Relaxed surfaces of BaCu2Al3 (P6/mmm)

Miller indices refer to the conventional cell with roughly a = 5.5 Å, c = 4.1 Å. A slab's termination, or an adsorbate's site, needn't be the most stable one. Unless it was free, the lattice is the bulk crystal's, which may come from another functional.

A (10-10) slab (9 Al, 3 Ba and 6 Cu atoms), relaxed in r2SCAN+rVV10 with the first 6 atoms held:
18
Lattice="4.1323 0 0 0 5.6416 0 0 0 28.8286" pbc="T T F"
Cu 0 0 12.786
Al 2.066 1.41 13.6
Al 2.066 4.231 13.6
Cu 0 2.821 14.414
Ba 0 0 16.043
Al 2.066 2.821 16.043
Cu 0 2.821 8.271
Al 2.066 1.37 8.609
Al 2.066 4.272 8.609
Cu 0 0 8.948
Al 2.066 0 11.094
Ba 0 2.821 11.165
Cu 0 2.821 17.65
Al 2.066 1.463 18.488
Al 2.066 4.178 18.488
Cu 0 0 19.206
Al 2.066 0 20.691
Ba 0 2.821 21.065

A (11-20) slab (15 Al, 5 Ba and 10 Cu atoms), relaxed in r2SCAN+rVV10:
30
Lattice="4.1323 0 0 0 9.7715 0 0 0 29.9039" pbc="T T F"
Cu 0 9.279 8.472
Al 2.066 7.952 8.573
Al 2.066 0.809 8.729
Ba 0 4.951 9.059
Cu 0 1.763 9.606
Al 2.066 2.411 10.784
Al 2.066 6.919 10.942
Ba 0 9.452 11.946
Cu 0 3.03 12.055
Al 2.066 4.63 12.159
Cu 0 6.182 12.25
Al 2.066 2.142 13.556
Al 2.066 7.069 13.586
Cu 0 1.256 14.952
Ba 0 4.565 14.952
Cu 0 7.896 14.952
Al 2.066 9.49 14.952
Al 2.066 2.142 16.348
Al 2.066 7.069 16.318
Al 2.066 4.63 17.745
Cu 0 6.182 17.654
Cu 0 3.03 17.849
Ba 0 9.452 17.958
Al 2.066 6.919 18.962
Al 2.066 2.411 19.12
Cu 0 1.763 20.298
Ba 0 4.951 20.845
Al 2.066 0.809 21.175
Al 2.066 7.952 21.331
Cu 0 9.279 21.432

A (21-30) slab (18 Al, 6 Ba and 12 Cu atoms), relaxed in r2SCAN+rVV10 with the first 13 atoms held:
36
Lattice="4.1323 0 0 0 14.9262 0 0 0 27.8031" pbc="T T F"
Cu 0 13.86 11.901
Al 2.066 3.198 12.517
Ba 0 10.662 12.517
Cu 0 7.463 13.132
Al 2.066 5.864 13.44
Al 2.066 13.327 13.44
Cu 0 4.265 13.748
Ba 0 1.066 14.363
Al 2.066 8.529 14.363
Cu 0 12.794 14.979
Al 2.066 3.732 15.287
Al 2.066 11.195 15.287
Cu 0 9.595 15.594
Al 2.066 11.754 8.424
Ba 0 14.679 8.724
Cu 0 10.597 9.034
Al 2.066 9.425 9.605
Al 2.066 2.485 9.91
Ba 0 5.265 10.404
Cu 0 8.462 10.484
Al 2.066 12.842 10.804
Cu 0 2.072 11.338
Al 2.066 0.462 11.577
Al 2.066 7.85 11.71
Al 2.066 13.633 16.218
Ba 0 6.312 16.438
Al 2.066 9.104 16.929
Cu 0 14.648 17.109
Al 2.066 0.927 17.6
Cu 0 2.198 17.897
Al 2.066 3.537 18.012
Ba 0 11.439 18.328
Cu 0 4.478 19.029
Al 2.066 8.314 19.373
Al 2.066 5.688 19.594
Cu 0 6.97 19.718

A (11-21) slab (30 Al, 10 Ba and 20 Cu atoms), relaxed in r2SCAN+rVV10:
60
Lattice="6.9931 0 0 -0.3325 13.9822 0 0 0 27.4487" pbc="T T F"
Al -0.035 13.722 8.257
Ba 4.611 2.245 8.474
Ba 4.604 9.242 8.617
Al 1.132 9.343 9.15
Al 4.554 12.814 9.144
Al 1.1 2.164 9.17
Al 4.475 5.656 9.17
Cu 2.397 7.11 9.34
Cu -0.215 11.511 9.337
Cu 2.52 0.034 9.365
Cu 6.704 4.35 9.386
Al 2.292 11.573 10.033
Al 2.253 4.473 10.055
Cu 2.63 2.139 11.233
Cu 4.669 4.257 11.259
Ba -0.042 6.818 11.278
Cu 2.408 9.165 11.289
Cu 4.642 11.42 11.259
Al 3.555 6.798 11.443
Al -0.064 10.233 11.441
Al 0.115 3.235 11.486
Al 3.482 13.817 11.455
Ba -0.08 13.809 11.569
Al 4.633 9.153 12.483
Al 4.791 2.144 12.615
Al 2.344 7.911 13.647
Ba 2.442 4.444 13.724
Al 5.938 4.444 13.724
Cu 4.777 6.813 13.678
Cu -0.052 9.032 13.69
Ba 2.276 11.435 13.724
Al 5.772 11.435 13.724
Al 2.54 0.978 13.802
Cu 0.107 2.075 13.771
Cu 4.603 13.839 13.759
Al 0.093 6.744 14.833
Al -0.081 13.718 14.966
Ba 4.631 9.062 15.879
Al 1.329 2.09 16.005
Al 4.769 5.653 15.962
Al 1.07 9.054 15.994
Al 4.615 12.638 16.008
Ba 4.926 2.07 16.171
Cu 0.215 4.632 16.189
Cu 2.253 6.75 16.216
Cu -0.091 11.451 16.19
Cu 2.143 13.706 16.16
Al 2.631 4.416 17.394
Al 2.259 11.298 17.415
Cu 2.486 1.779 18.109
Cu 5.173 4.538 18.063
Cu 2.364 8.855 18.083
Cu 4.766 11.36 18.111
Al 0.409 3.233 18.278
Al 3.784 6.724 18.278
Al -0.003 10.056 18.305
Al 3.419 13.528 18.299
Ba -0.053 13.629 18.832
Ba 0.273 6.644 18.975
Al 4.586 9.149 19.192
